Relaxed structures: Cmcm CaAg(111) on Pnma Co2Si(001)

1 cell of CaAg(111) on 2 of Co2Si(001), with [1-10] along [1-10]; the film is strained by +1.9% and −4.1% in the plane and +0.7% along its normal. The learned potential PET-MAD placed the film on the substrate, for up to three pairs of terminations. DFT then relaxed up to 6 Å on each side of the interface, with the rest of the substrate held and the rest of the film rigid, and the same atoms of each slab alone.

The interface (8 Ag, 8 Ca, 32 Co and 16 Si atoms), relaxed in r2SCAN+rVV10:
64
Lattice="3.6593 4.7977 0 -3.6593 4.7977 0 0 0 38.4" pbc="T T F"
Co 0.914 1.403 7.335
Co 0.914 6.2 7.335
Si -2.747 3.732 7.487
Si 0.912 3.731 7.487
Co -0.917 4.981 8.251
Co 2.743 4.981 8.251
Co -0.918 2.614 8.605
Co -0.918 7.412 8.605
Si 0.913 1.503 9.519
Si 0.913 6.301 9.519
Co -2.745 3.973 9.781
Co 0.914 3.973 9.781
Co -0.917 5.609 10.622
Co 2.743 5.609 10.622
Si -0.915 3.324 10.904
Si -0.915 8.122 10.904
Co 0.915 2.221 11.721
Co 0.915 7.018 11.721
Co -2.745 4.617 12.153
Co 0.914 4.617 12.153
Si -0.915 5.751 12.919
Si 2.744 5.751 12.919
Co -0.915 3.225 13.205
Co -0.915 8.023 13.205
Co 0.915 1.573 14.11
Co 0.915 6.37 14.11
Si -2.744 3.844 14.396
Si 0.915 3.844 14.396
Co -0.915 5.001 15.176
Co 2.745 5 15.174
Co -0.915 2.601 15.605
Co -0.914 7.399 15.611
Si 0.915 1.477 16.422
Si 0.916 6.274 16.424
Co -2.748 3.995 16.703
Co 0.919 3.993 16.697
Co -0.915 5.64 17.565
Co 2.746 5.641 17.565
Si -0.914 3.314 17.815
Si -0.915 8.116 17.84
Co 0.918 2.2 18.749
Co 0.915 7.017 18.758
Co -2.741 4.631 19.132
Co 0.912 4.635 19.094
Si -0.893 5.885 19.814
Si 2.721 5.86 19.819
Co -0.862 3.391 20.045
Co -0.968 8.216 20.084
Ca 0.89 1.904 21.905
Ca 0.964 7.323 21.879
Ag -0.546 4.681 22.282
Ag 2.38 4.596 22.47
Ag -0.689 6.708 24.362
Ca 0.691 3.902 24.91
Ag 2.08 6.595 24.906
Ca -2.886 4.66 25.132
Ag 2.194 4.733 27.326
Ca -0.171 6.689 27.541
Ca -0.13 2.76 28.17
Ag -2.513 4.702 28.369
Ag 1.188 7.373 30.288
Ca 2.472 4.525 30.466
Ca -1.144 5.427 31.039
Ag 0.148 2.558 31.198

The slab of Pnma Co2Si(001) alone (32 Co and 16 Si atoms), relaxed in r2SCAN+rVV10:
48
Lattice="3.6593 4.7977 0 -3.6593 4.7977 0 0 0 25.92" pbc="T T F"
Co 0.914 1.403 6.636
Co 0.914 6.2 6.636
Si -2.747 3.732 6.788
Si 0.912 3.731 6.788
Co -0.917 4.981 7.552
Co 2.743 4.981 7.552
Co -0.918 2.614 7.906
Co -0.918 7.412 7.906
Si 0.913 1.503 8.82
Si 0.913 6.301 8.82
Co -2.745 3.973 9.082
Co 0.914 3.973 9.082
Co -0.917 5.609 9.923
Co 2.743 5.609 9.923
Si -0.915 3.324 10.205
Si -0.915 8.122 10.205
Co 0.915 2.221 11.022
Co 0.915 7.018 11.022
Co -2.745 4.617 11.454
Co 0.914 4.617 11.454
Si -0.915 5.751 12.22
Si 2.744 5.751 12.22
Co -0.915 3.225 12.506
Co -0.915 8.023 12.506
Co 0.915 1.573 13.412
Co 0.915 6.37 13.412
Si -2.744 3.844 13.697
Si 0.915 3.844 13.697
Co -0.915 5.001 14.478
Co 2.744 5.001 14.478
Co -0.915 2.599 14.911
Co -0.915 7.397 14.911
Si 0.915 1.477 15.738
Si 0.915 6.274 15.738
Co -2.744 3.986 15.998
Co 0.915 3.986 15.998
Co -0.915 5.619 16.866
Co 2.744 5.619 16.866
Si -0.915 3.298 17.147
Si -0.915 8.096 17.147
Co 0.915 2.148 18.076
Co 0.915 6.946 18.076
Co -2.744 4.593 18.375
Co 0.915 4.593 18.375
Si -0.915 5.785 19.176
Si 2.745 5.785 19.176
Co -0.915 3.323 19.341
Co -0.915 8.12 19.341

The strained slab of Cmcm CaAg(111) alone (8 Ag and 8 Ca atoms), relaxed in r2SCAN+rVV10:
16
Lattice="3.6593 4.7977 0 -3.6593 4.7977 0 0 0 23.04" pbc="T T F"
Ag 0.575 4.219 6.708
Ca -1.802 6.154 6.797
Ca 1.906 7.054 7.42
Ag 3.176 4.203 7.606
Ag -0.43 6.879 9.495
Ca 0.831 4.012 9.713
Ca -2.782 4.9 10.346
Ag -1.515 2.022 10.554
Ag 2.202 4.719 12.466
Ca -0.164 6.674 12.68
Ca -0.122 2.745 13.309
Ag -2.506 4.688 13.508
Ag 1.196 7.358 15.428
Ca 2.48 4.51 15.605
Ca -1.136 5.412 16.178
Ag 0.156 2.543 16.337
